Relaxed structures: Fd-3m ZrW2(110) on P-3m1 Ag2F(01-11)

3 cells of ZrW2(110) on 6 of Ag2F(01-11), with [1-1-2] along [2-1-10]; the film is strained by −4.4% and −4.9% in the plane and +3.6% along its normal. The learned potential PET-MAD placed the film on the substrate, for up to three pairs of terminations. DFT then relaxed up to 6 Å on each side of the interface, with the rest of the substrate held and the rest of the film rigid, and the same atoms of each slab alone.

The interface (60 Ag, 30 F, 60 W and 30 Zr atoms), relaxed in r2SCAN+rVV10:
180
Lattice="8.9094 0 0 0 12.5322 0 0 0 38.4" pbc="T T F"
F 0.004 4.149 6.97
F 2.974 4.149 6.97
F 5.944 4.149 6.97
F 1.489 10.415 6.97
F 4.459 10.415 6.97
F 7.429 10.415 6.97
Ag 1.485 6.084 7.118
Ag 4.455 6.084 7.118
Ag 7.425 6.084 7.118
Ag 0 12.35 7.118
Ag 2.97 12.35 7.118
Ag 5.94 12.35 7.118
Ag 1.479 2.232 7.194
Ag 4.449 2.232 7.194
Ag 7.418 2.232 7.194
Ag 2.964 8.498 7.194
Ag 5.934 8.498 7.194
Ag 8.903 8.498 7.194
Ag 0 5.103 9.431
Ag 2.97 5.103 9.431
Ag 5.94 5.103 9.431
Ag 1.485 11.369 9.431
Ag 4.455 11.369 9.431
Ag 7.425 11.369 9.431
F 1.49 3.204 9.518
F 4.46 3.204 9.518
F 7.429 3.204 9.518
F 0.005 9.47 9.518
F 2.975 9.47 9.518
F 5.944 9.47 9.518
Ag 2.964 1.238 9.552
Ag 5.934 1.238 9.552
Ag 8.903 1.238 9.552
Ag 1.479 7.504 9.552
Ag 4.449 7.504 9.552
Ag 7.419 7.504 9.552
F 0 2.111 11.842
F 2.97 2.111 11.842
F 5.94 2.111 11.842
Ag 1.485 4.062 11.78
Ag 4.455 4.062 11.78
Ag 7.424 4.062 11.78
F 1.485 8.377 11.842
F 4.455 8.377 11.842
F 7.424 8.377 11.842
Ag 0 10.328 11.78
Ag 2.97 10.328 11.78
Ag 5.94 10.328 11.78
Ag 1.485 0.161 11.904
Ag 4.455 0.161 11.904
Ag 7.424 0.161 11.904
Ag 0 6.427 11.904
Ag 2.97 6.427 11.904
Ag 5.94 6.427 11.904
Ag 1.565 9.375 13.848
Ag 2.799 2.874 14.061
Ag 6.202 2.853 14.123
Ag 0.05 3.08 14.107
Ag 5.976 11.7 14.142
Ag 8.8 11.901 14.102
F 4.448 1.143 14.248
Ag 1.561 5.358 14.221
F 8.761 7.129 14.235
Ag 7.301 5.304 14.343
F 2.989 7.241 14.285
Ag 4.462 9.251 14.306
F 5.921 7.266 14.405
Ag 3.081 11.635 14.353
Ag 7.523 9.357 14.541
Ag 4.438 5.114 14.555
F 1.561 0.824 15.018
F 7.277 0.921 15.271
Ag 1.175 7.815 15.975
Ag 0.918 10.459 16.093
Ag 4.496 2.652 16.197
Ag 2.055 3.975 16.549
Ag 5.681 10.474 16.543
Ag 5.455 7.612 16.618
Ag 8.503 2.54 16.726
F 4.268 0.024 16.972
Ag 2.114 1.332 17.237
Ag 3.209 9.213 17.275
Ag 4.757 4.95 17.465
Ag 7.917 9.133 17.47
Ag 6.243 1.161 17.575
F 7.189 4.93 17.642
F 2.331 6.549 17.713
F 8.696 6.76 17.726
F 2.303 11.526 17.715
F 8.648 11.937 17.673
Zr 4.071 11.834 19.011
Zr 7.048 6.589 19.127
W 4.074 7.153 19.1
W 5.527 9.223 19.07
W 7.012 11.302 19.102
W 8.542 0.927 19.171
Zr 4.03 2.513 19.22
W 1.071 3.01 19.161
Zr 7.074 3.522 19.201
W 2.528 5.021 19.205
Zr 1.077 7.636 19.215
Zr 1.05 10.796 19.241
W 1.828 0.906 20.527
W 6.29 0.867 20.499
W 4.785 5.069 20.513
W 3.317 9.237 20.48
W 7.742 9.228 20.498
W 0.352 5.043 20.624
W 4.061 0.867 21.898
Zr 8.513 2.428 21.943
W 5.543 2.966 21.918
W 7.013 5.069 21.932
Zr 2.581 6.621 21.932
W 8.496 7.16 21.933
Zr 5.519 7.681 21.883
W 1.086 9.236 21.916
Zr 5.552 10.793 21.869
W 2.573 11.318 21.898
Zr 8.495 11.855 21.914
Zr 2.576 3.499 21.959
W 1.838 0.869 23.345
W 6.273 0.871 23.337
W 4.803 5.061 23.346
W 3.312 9.238 23.338
W 7.768 9.238 23.343
W 0.332 5.061 23.369
W 8.509 0.879 24.752
Zr 4.06 2.444 24.752
W 1.085 2.967 24.751
Zr 7.022 3.493 24.752
W 2.569 5.057 24.752
Zr 7.029 6.622 24.752
W 4.054 7.144 24.751
Zr 1.082 7.67 24.752
W 5.539 9.234 24.752
Zr 1.09 10.799 24.752
W 7.024 11.322 24.751
Zr 4.052 11.848 24.752
W 1.827 0.881 26.146
W 6.283 0.877 26.144
W 0.343 5.055 26.144
W 4.797 5.058 26.146
W 3.313 9.232 26.144
W 7.767 9.235 26.146
W 4.054 0.879 27.524
Zr 8.506 2.447 27.536
W 5.541 2.967 27.525
Zr 2.574 3.486 27.539
W 7.024 5.056 27.524
Zr 2.567 6.624 27.536
W 8.511 7.144 27.525
Zr 5.544 7.664 27.539
W 1.085 9.234 27.524
Zr 5.536 10.802 27.536
W 2.571 11.322 27.525
Zr 8.514 11.841 27.539
W 1.82 0.885 28.928
W 6.292 0.869 28.926
W 0.352 5.046 28.926
W 4.789 5.062 28.928
W 3.322 9.224 28.926
W 7.759 9.24 28.928
Zr 4.03 2.465 30.237
Zr 7.054 3.47 30.236
Zr 6.999 6.643 30.237
Zr 1.115 7.647 30.236
Zr 1.06 10.82 30.237
Zr 4.084 11.825 30.236
W 8.507 0.879 30.424
W 1.091 2.961 30.428
W 2.567 5.057 30.424
W 4.061 7.138 30.428
W 5.537 9.234 30.424
W 7.031 11.315 30.428
W 2.037 0.729 31.498
W 6.077 1.024 31.494
W 5.006 4.906 31.498
W 0.138 5.202 31.494
W 7.976 9.084 31.498
W 3.107 9.379 31.494

The strained slab of Fd-3m ZrW2(110) alone (60 W and 30 Zr atoms), relaxed in r2SCAN+rVV10:
90
Lattice="8.9094 0 0 0 12.5322 0 0 0 25.6" pbc="T T F"
W 8.526 0.889 6.614
W 1.101 2.978 6.589
W 2.586 5.066 6.614
W 4.071 7.156 6.589
W 5.556 9.244 6.614
W 7.04 11.333 6.589
Zr 4.025 2.491 6.683
Zr 7.086 3.464 6.683
Zr 6.995 6.669 6.683
Zr 1.147 7.642 6.683
Zr 1.055 10.846 6.683
Zr 4.116 11.819 6.682
W 1.847 0.887 7.951
W 6.294 0.891 7.951
W 0.354 5.069 7.951
W 4.817 5.064 7.952
W 3.324 9.246 7.951
W 7.787 9.242 7.952
W 4.071 0.889 9.368
Zr 8.54 2.444 9.36
W 5.556 2.978 9.37
Zr 2.571 3.511 9.36
W 7.04 5.066 9.368
Zr 2.601 6.621 9.36
W 8.525 7.155 9.37
Zr 5.541 7.689 9.36
W 1.101 9.244 9.368
Zr 5.57 10.799 9.36
W 2.586 11.333 9.37
Zr 8.511 11.866 9.36
W 1.846 0.889 10.797
W 6.296 0.888 10.796
W 0.356 5.066 10.796
W 4.815 5.067 10.797
W 3.326 9.243 10.796
W 7.785 9.244 10.797
W 8.524 0.889 12.198
Zr 4.075 2.454 12.199
W 1.1 2.977 12.197
Zr 7.037 3.503 12.198
W 2.585 5.066 12.198
Zr 7.045 6.631 12.199
W 4.07 7.154 12.197
Zr 1.098 7.68 12.198
W 5.554 9.244 12.198
Zr 1.105 10.809 12.199
W 7.04 11.332 12.197
Zr 4.068 11.857 12.198
W 1.843 0.89 13.592
W 6.298 0.887 13.59
W 0.359 5.065 13.59
W 4.813 5.068 13.592
W 3.329 9.242 13.59
W 7.782 9.245 13.592
W 4.07 0.889 14.971
Zr 8.522 2.457 14.982
W 5.557 2.977 14.971
Zr 2.59 3.496 14.985
W 7.04 5.066 14.971
Zr 2.582 6.634 14.982
W 8.527 7.154 14.971
Zr 5.56 7.673 14.985
W 1.1 9.243 14.971
Zr 5.552 10.811 14.982
W 2.587 11.331 14.971
Zr 8.53 11.851 14.985
W 1.835 0.895 16.374
W 6.308 0.879 16.372
W 0.368 5.056 16.372
W 4.805 5.072 16.374
W 3.338 9.234 16.372
W 7.775 9.25 16.374
Zr 4.045 2.475 17.683
Zr 7.07 3.48 17.683
Zr 7.015 6.652 17.683
Zr 1.13 7.657 17.683
Zr 1.075 10.83 17.683
Zr 4.1 11.834 17.683
W 8.522 0.889 17.87
W 1.107 2.97 17.874
W 2.583 5.066 17.87
W 4.077 7.148 17.874
W 5.552 9.244 17.87
W 7.046 11.325 17.874
W 2.052 0.739 18.944
W 6.093 1.034 18.94
W 5.022 4.916 18.944
W 0.153 5.211 18.94
W 7.992 9.093 18.944
W 3.123 9.389 18.94

The interface (60 Ag, 30 F, 60 W and 30 Zr atoms), relaxed in r2SCAN+rVV10:
180
Lattice="8.9094 0 0 0 12.5322 0 0 0 38.4" pbc="T T F"
F 0.004 4.149 6.769
F 2.974 4.149 6.769
F 5.944 4.149 6.769
F 1.489 10.415 6.769
F 4.459 10.415 6.769
F 7.429 10.415 6.769
Ag 1.485 6.084 6.917
Ag 4.455 6.084 6.917
Ag 7.425 6.084 6.917
Ag 0 12.35 6.917
Ag 2.97 12.35 6.917
Ag 5.94 12.35 6.917
Ag 1.479 2.232 6.994
Ag 4.449 2.232 6.994
Ag 7.418 2.232 6.994
Ag 2.964 8.498 6.994
Ag 5.934 8.498 6.994
Ag 8.903 8.498 6.994
Ag 0 5.103 9.23
Ag 2.97 5.103 9.23
Ag 5.94 5.103 9.23
Ag 1.485 11.369 9.23
Ag 4.455 11.369 9.23
Ag 7.425 11.369 9.23
F 1.49 3.204 9.317
F 4.46 3.204 9.317
F 7.429 3.204 9.317
F 0.005 9.47 9.317
F 2.975 9.47 9.317
F 5.944 9.47 9.317
Ag 2.964 1.238 9.351
Ag 5.934 1.238 9.351
Ag 8.903 1.238 9.351
Ag 1.479 7.504 9.351
Ag 4.449 7.504 9.351
Ag 7.419 7.504 9.351
F 0 2.111 11.641
F 2.97 2.111 11.641
F 5.94 2.111 11.641
Ag 1.485 4.062 11.579
Ag 4.455 4.062 11.579
Ag 7.424 4.062 11.579
F 1.485 8.377 11.641
F 4.455 8.377 11.641
F 7.424 8.377 11.641
Ag 0 10.328 11.579
Ag 2.97 10.328 11.579
Ag 5.94 10.328 11.579
Ag 1.485 0.161 11.703
Ag 4.455 0.161 11.703
Ag 7.424 0.161 11.703
Ag 0 6.427 11.703
Ag 2.97 6.427 11.703
Ag 5.94 6.427 11.703
Ag 4.502 2.34 13.635
Ag 8.881 2.97 13.83
F 8.783 7.431 13.842
Ag 1.414 9.225 13.935
Ag 4.523 9.175 13.928
Ag 2.865 11.673 13.868
Ag 6.036 11.657 13.92
Ag 1.526 5.474 14.018
F 5.934 7.186 13.986
F 2.901 7.467 13.98
F 7.414 1.083 14.132
Ag 4.443 5.109 14.084
Ag 7.488 5.438 14.126
Ag 7.368 9.218 14.203
Ag 8.882 11.557 14.223
F 1.387 0.906 14.808
F 4.487 0.486 14.972
Ag 2.414 3.099 15.13
Ag 6.466 3.148 15.258
F 3.196 10.833 16.032
F 4.293 6.158 16.09
F 0.918 6.903 16.095
Ag 0.16 4.257 16.239
Ag 5.625 10.36 16.237
Ag 0.844 9.474 16.736
Ag 3.738 1.158 16.935
Ag 4.2 4.028 16.935
Ag 7.061 8.155 16.867
Ag 1.119 12.425 16.888
Ag 6.736 5.32 16.977
Ag 4.231 8.156 16.979
F 6.17 0.502 17.421
F 8.184 1.698 17.447
Ag 7.682 10.949 17.799
Ag 1.707 2.795 17.88
W 0.287 6.672 17.945
W 6.35 2.6 18.049
F 2.43 6.601 17.954
W 3.308 10.783 18.011
W 8.525 8.752 19.349
W 1.084 10.875 19.342
W 2.565 0.415 19.39
Zr 8.561 0.975 19.42
W 4.025 2.535 19.392
W 5.504 4.615 19.445
W 6.966 6.71 19.376
Zr 2.535 8.275 19.433
Zr 5.517 9.312 19.415
Zr 5.482 12.436 19.354
Zr 8.451 4.204 19.453
Zr 2.552 5.143 19.52
W 7.786 10.863 20.739
W 1.833 2.48 20.796
W 6.302 2.493 20.788
W 0.329 6.691 20.832
W 4.815 6.682 20.793
W 3.323 10.848 20.824
W 7.037 0.408 22.176
Zr 4.05 0.944 22.184
W 8.511 2.502 22.199
Zr 4.053 4.06 22.226
W 1.083 4.595 22.214
Zr 7.001 5.13 22.219
W 2.571 6.683 22.214
Zr 7.024 8.256 22.192
W 4.053 8.767 22.198
Zr 1.063 9.312 22.175
W 5.555 10.853 22.183
Zr 1.089 12.417 22.192
W 1.818 2.501 23.628
W 6.279 2.497 23.602
W 0.339 6.69 23.622
W 4.789 6.689 23.631
W 3.313 10.859 23.61
W 7.76 10.863 23.616
W 2.569 0.411 25.024
Zr 8.506 0.937 25.025
W 4.053 2.501 25.025
Zr 8.514 4.066 25.026
W 5.538 4.588 25.024
Zr 2.566 5.114 25.025
W 7.023 6.678 25.025
Zr 2.574 8.243 25.026
W 8.508 8.766 25.024
Zr 5.536 9.292 25.025
W 1.083 10.855 25.025
Zr 5.544 12.421 25.026
W 1.832 2.498 26.407
W 6.273 2.506 26.422
W 0.334 6.683 26.422
W 4.802 6.675 26.407
W 3.304 10.861 26.422
W 7.772 10.853 26.407
W 7.039 0.391 27.799
Zr 4.042 0.942 27.819
W 8.531 2.494 27.8
Zr 4.056 4.066 27.818
W 1.099 4.569 27.799
Zr 7.012 5.119 27.819
W 2.592 6.671 27.8
Zr 7.026 8.243 27.818
W 4.069 8.746 27.799
Zr 1.072 9.297 27.819
W 5.561 10.849 27.8
Zr 1.086 12.421 27.818
W 6.28 2.502 29.16
W 0.34 6.679 29.16
W 3.31 10.857 29.16
W 1.863 2.477 29.261
W 4.833 6.654 29.261
W 7.802 10.831 29.261
Zr 8.497 0.94 30.487
Zr 8.493 4.081 30.477
Zr 2.557 5.117 30.487
Zr 2.553 8.258 30.477
Zr 5.527 9.294 30.487
Zr 5.523 12.435 30.477
W 4.032 2.499 30.647
W 7.001 6.676 30.647
W 1.062 10.854 30.647
W 2.566 0.435 30.654
W 5.536 4.612 30.654
W 8.506 8.79 30.654
W 6.36 2.446 31.72
W 0.421 6.623 31.72
W 3.39 10.801 31.72

The strained slab of Fd-3m ZrW2(110) alone (60 W and 30 Zr atoms), relaxed in r2SCAN+rVV10:
90
Lattice="8.9094 0 0 0 12.5322 0 0 0 26.88" pbc="T T F"
W 6.291 2.451 6.663
W 0.351 6.629 6.663
W 3.321 10.806 6.664
W 2.501 0.424 7.796
Zr 8.438 0.925 7.833
W 3.984 2.499 7.821
W 5.471 4.601 7.796
Zr 2.499 5.102 7.833
W 6.954 6.676 7.821
W 8.441 8.779 7.796
Zr 5.468 9.28 7.833
W 1.014 10.854 7.822
Zr 8.415 4.085 7.88
Zr 2.476 8.262 7.88
Zr 5.445 12.44 7.88
W 1.791 2.485 9.158
W 4.761 6.662 9.158
W 7.731 10.84 9.158
W 6.24 2.488 9.259
W 0.3 6.665 9.259
W 3.27 10.843 9.259
W 6.99 0.39 10.625
Zr 3.992 0.937 10.611
W 8.479 2.483 10.623
Zr 4.01 4.057 10.597
W 1.05 4.567 10.625
Zr 6.962 5.114 10.611
W 2.539 6.66 10.623
Zr 6.979 8.235 10.597
W 4.02 8.745 10.625
Zr 1.023 9.292 10.611
W 5.509 10.837 10.623
Zr 1.04 12.412 10.597
W 1.782 2.488 12.039
W 6.241 2.49 12.029
W 0.301 6.668 12.029
W 4.752 6.665 12.039
W 3.271 10.845 12.029
W 7.722 10.843 12.039
W 2.533 0.395 13.44
Zr 8.47 0.921 13.441
W 4.017 2.485 13.441
Zr 8.478 4.05 13.441
W 5.503 4.573 13.44
Zr 2.53 5.099 13.441
W 6.987 6.662 13.441
Zr 2.538 8.227 13.441
W 8.473 8.75 13.44
Zr 5.5 9.276 13.441
W 1.048 10.84 13.441
Zr 5.508 12.405 13.441
W 1.797 2.482 14.823
W 6.237 2.49 14.837
W 0.298 6.668 14.837
W 4.766 6.66 14.823
W 3.268 10.845 14.837
W 7.736 10.837 14.823
W 7.003 0.376 16.215
Zr 4.006 0.926 16.234
W 8.495 2.478 16.215
Zr 4.02 4.05 16.234
W 1.064 4.553 16.215
Zr 6.976 5.104 16.234
W 2.556 6.656 16.215
Zr 6.99 8.228 16.234
W 4.034 8.73 16.215
Zr 1.036 9.281 16.234
W 5.526 10.833 16.215
Zr 1.051 12.405 16.234
W 6.244 2.486 17.576
W 0.304 6.664 17.576
W 3.274 10.841 17.576
W 1.827 2.461 17.677
W 4.797 6.638 17.677
W 7.767 10.816 17.677
Zr 8.461 0.924 18.903
Zr 8.457 4.065 18.893
Zr 2.521 5.101 18.903
Zr 2.517 8.242 18.893
Zr 5.491 9.279 18.903
Zr 5.487 12.42 18.893
W 2.53 0.419 19.07
W 3.996 2.483 19.062
W 5.5 4.597 19.07
W 6.966 6.66 19.062
W 8.47 8.774 19.07
W 1.026 10.838 19.062
W 6.324 2.43 20.135
W 0.385 6.608 20.135
W 3.355 10.785 20.135

The interface (60 Ag, 30 F, 60 W and 30 Zr atoms), relaxed in r2SCAN+rVV10:
180
Lattice="8.9094 0 0 0 12.5322 0 0 0 38.4" pbc="T T F"
F 0.004 4.149 7.171
F 2.974 4.149 7.171
F 5.944 4.149 7.171
F 1.489 10.415 7.171
F 4.459 10.415 7.171
F 7.429 10.415 7.171
Ag 1.485 6.084 7.319
Ag 4.455 6.084 7.319
Ag 7.425 6.084 7.319
Ag 0 12.35 7.319
Ag 2.97 12.35 7.319
Ag 5.94 12.35 7.319
Ag 1.479 2.232 7.396
Ag 4.449 2.232 7.396
Ag 7.418 2.232 7.396
Ag 2.964 8.498 7.396
Ag 5.934 8.498 7.396
Ag 8.903 8.498 7.396
Ag 0 5.103 9.632
Ag 2.97 5.103 9.632
Ag 5.94 5.103 9.632
Ag 1.485 11.369 9.632
Ag 4.455 11.369 9.632
Ag 7.425 11.369 9.632
F 1.49 3.204 9.72
F 4.46 3.204 9.72
F 7.429 3.204 9.72
F 0.005 9.47 9.72
F 2.975 9.47 9.72
F 5.944 9.47 9.72
Ag 2.964 1.238 9.753
Ag 5.934 1.238 9.753
Ag 8.903 1.238 9.753
Ag 1.479 7.504 9.753
Ag 4.449 7.504 9.753
Ag 7.419 7.504 9.753
F 0 2.111 12.043
F 2.97 2.111 12.043
F 5.94 2.111 12.043
Ag 1.485 4.062 11.981
Ag 4.455 4.062 11.981
Ag 7.424 4.062 11.981
F 1.485 8.377 12.043
F 4.455 8.377 12.043
F 7.424 8.377 12.043
Ag 0 10.328 11.981
Ag 2.97 10.328 11.981
Ag 5.94 10.328 11.981
Ag 1.485 0.161 12.105
Ag 4.455 0.161 12.105
Ag 7.424 0.161 12.105
Ag 0 6.427 12.105
Ag 2.97 6.427 12.105
Ag 5.94 6.427 12.105
F 5.985 7.558 14.086
Ag 1.353 9.413 14.227
Ag 4.545 9.378 14.218
F 4.331 1.08 14.314
Ag 2.542 2.628 14.255
Ag 8.699 3.125 14.262
Ag 4.8 5.55 14.421
Ag 0.064 11.838 14.412
Ag 5.948 11.776 14.445
Ag 5.682 2.94 14.487
Ag 1.636 5.256 14.466
F 8.499 6.464 14.476
F 3.001 7.221 14.451
F 7.376 1.12 14.596
Ag 7.5 9.499 14.576
Ag 3.046 11.54 14.789
F 1.676 0.764 15.4
Ag 7.151 4.818 15.838
Ag 3.506 4.128 16.186
Ag 0.331 7.637 16.214
Ag 6.295 7.647 16.283
Ag 2.891 8.708 16.27
Ag 0.895 3.733 16.747
F 4.894 0.179 16.767
Ag 7.681 2.135 16.819
F 8.422 12.28 16.781
Ag 5.218 10.208 16.851
Ag 2.238 1.492 17.625
Ag 8.035 9.661 17.575
Ag 2.165 10.961 17.597
Ag 5.165 2.682 17.724
Ag 5.232 5.618 17.716
F 8.785 5.621 17.986
F 2.223 6.211 18.544
F 3.707 8.176 18.629
F 6.622 12.463 18.577
W 4.419 12.434 18.695
W 8.831 12.522 18.713
W 7.484 4.131 18.819
W 1.366 8.348 18.774
W 5.895 8.316 18.848
W 2.844 4.112 18.853
W 3.658 2.013 20.08
Zr 0.656 2.55 20.094
Zr 0.629 5.706 20.107
W 8.099 8.301 20.132
Zr 3.636 9.898 20.129
W 0.664 10.414 20.061
W 2.163 12.475 20.051
Zr 6.631 1.518 20.173
W 5.139 4.11 20.156
W 6.584 6.216 20.18
Zr 6.609 10.882 20.165
Zr 3.647 6.698 20.268
W 2.878 4.105 21.55
W 7.351 4.112 21.539
W 1.41 8.298 21.541
W 4.383 12.48 21.525
W 8.838 12.474 21.524
W 5.869 8.303 21.581
Zr 2.159 1.497 22.923
W 8.096 2.026 22.931
Zr 5.118 2.553 22.933
W 0.662 4.119 22.937
Zr 8.087 6.733 22.944
W 3.63 8.306 22.947
Zr 8.106 9.864 22.944
W 5.118 10.395 22.932
Zr 2.143 10.923 22.924
W 6.61 12.474 22.94
Zr 5.129 5.672 22.957
W 2.148 6.205 22.95
W 2.894 4.121 24.355
W 7.35 4.118 24.353
W 1.41 8.295 24.353
W 5.864 8.298 24.355
W 4.38 12.473 24.353
W 8.834 12.476 24.355
Zr 6.612 1.507 25.747
W 3.637 2.03 25.745
Zr 0.664 2.556 25.746
W 5.121 4.12 25.746
Zr 0.672 5.685 25.747
W 6.606 6.207 25.745
Zr 3.634 6.733 25.746
W 8.091 8.297 25.746
Zr 3.642 9.862 25.747
W 0.667 10.385 25.745
Zr 6.604 10.911 25.746
W 2.151 12.474 25.746
W 2.899 4.117 27.128
W 7.348 4.121 27.127
W 1.408 8.299 27.127
W 5.868 8.294 27.128
W 4.378 12.476 27.127
W 8.838 12.472 27.128
Zr 2.167 1.499 28.532
W 8.094 2.03 28.529
Zr 5.108 2.562 28.532
W 0.668 4.119 28.527
Zr 5.137 5.677 28.532
W 2.154 6.207 28.529
Zr 8.078 6.739 28.532
W 3.638 8.297 28.527
Zr 8.107 9.854 28.532
W 5.124 10.384 28.529
Zr 2.138 10.917 28.532
W 6.607 12.474 28.527
W 2.905 4.115 29.973
W 7.348 4.123 29.97
W 1.409 8.301 29.97
W 5.875 8.293 29.973
W 4.379 12.478 29.97
W 8.845 12.47 29.973
Zr 6.591 1.522 31.159
Zr 0.688 2.541 31.162
Zr 0.652 5.699 31.159
Zr 3.658 6.719 31.162
Zr 3.621 9.876 31.159
Zr 6.628 10.896 31.162
W 3.638 2.032 31.286
W 5.129 4.122 31.283
W 6.608 6.209 31.286
W 8.099 8.3 31.283
W 0.668 10.386 31.286
W 2.159 12.477 31.283

The strained slab of Fd-3m ZrW2(110) alone (60 W and 30 Zr atoms), relaxed in r2SCAN+rVV10:
90
Lattice="8.9094 0 0 0 12.5322 0 0 0 25.6" pbc="T T F"
W 8.664 0.056 6.606
W 7.492 3.992 6.606
W 2.724 4.234 6.606
W 1.553 8.169 6.606
W 5.694 8.411 6.606
W 4.522 12.347 6.606
W 3.623 2.024 7.722
W 5.108 4.113 7.729
W 6.593 6.201 7.722
W 8.078 8.29 7.729
W 0.654 10.379 7.722
W 2.138 12.468 7.729
Zr 6.582 1.508 7.849
Zr 0.664 2.54 7.849
Zr 0.643 5.685 7.849
Zr 3.634 6.718 7.849
Zr 3.612 9.863 7.849
Zr 6.604 10.895 7.849
W 2.885 4.109 9.193
W 7.331 4.116 9.192
W 1.392 8.294 9.192
W 5.855 8.287 9.193
W 4.362 12.471 9.192
W 8.825 12.464 9.193
Zr 2.147 1.496 10.58
W 8.078 2.024 10.608
Zr 5.1 2.553 10.58
W 0.654 4.113 10.616
Zr 5.117 5.673 10.58
W 2.139 6.202 10.608
Zr 8.069 6.73 10.58
W 3.623 8.29 10.616
Zr 8.086 9.85 10.579
W 5.108 10.379 10.608
Zr 2.13 10.908 10.58
W 6.593 12.468 10.616
W 2.88 4.114 12.011
W 7.336 4.111 12.01
W 1.396 8.289 12.01
W 5.85 8.292 12.011
W 4.366 12.466 12.01
W 8.82 12.469 12.011
Zr 6.598 1.501 13.403
W 3.623 2.023 13.402
Zr 0.65 2.549 13.403
W 5.107 4.113 13.403
Zr 0.658 5.678 13.403
W 6.592 6.201 13.402
Zr 3.62 6.727 13.403
W 8.077 8.29 13.403
Zr 3.628 9.856 13.403
W 0.653 10.378 13.402
Zr 6.59 10.904 13.403
W 2.137 12.468 13.403
W 2.885 4.111 14.785
W 7.334 4.115 14.783
W 1.394 8.292 14.783
W 5.854 8.288 14.785
W 4.364 12.469 14.783
W 8.824 12.465 14.785
Zr 2.153 1.493 16.189
W 8.08 2.023 16.185
Zr 5.094 2.555 16.189
W 0.654 4.113 16.184
Zr 5.123 5.67 16.189
W 2.14 6.2 16.185
Zr 8.063 6.733 16.189
W 3.624 8.29 16.184
Zr 8.093 9.848 16.189
W 5.11 10.378 16.185
Zr 2.124 10.91 16.189
W 6.593 12.468 16.184
W 2.891 4.109 17.63
W 7.334 4.117 17.626
W 1.395 8.294 17.626
W 5.861 8.286 17.63
W 4.365 12.472 17.626
W 8.831 12.464 17.63
Zr 6.577 1.515 18.816
Zr 0.674 2.535 18.818
Zr 0.638 5.692 18.816
Zr 3.644 6.712 18.818
Zr 3.607 9.87 18.816
Zr 6.614 10.89 18.818
W 3.624 2.025 18.943
W 5.115 4.116 18.939
W 6.594 6.203 18.943
W 8.085 8.293 18.939
W 0.654 10.38 18.943
W 2.145 12.471 18.939
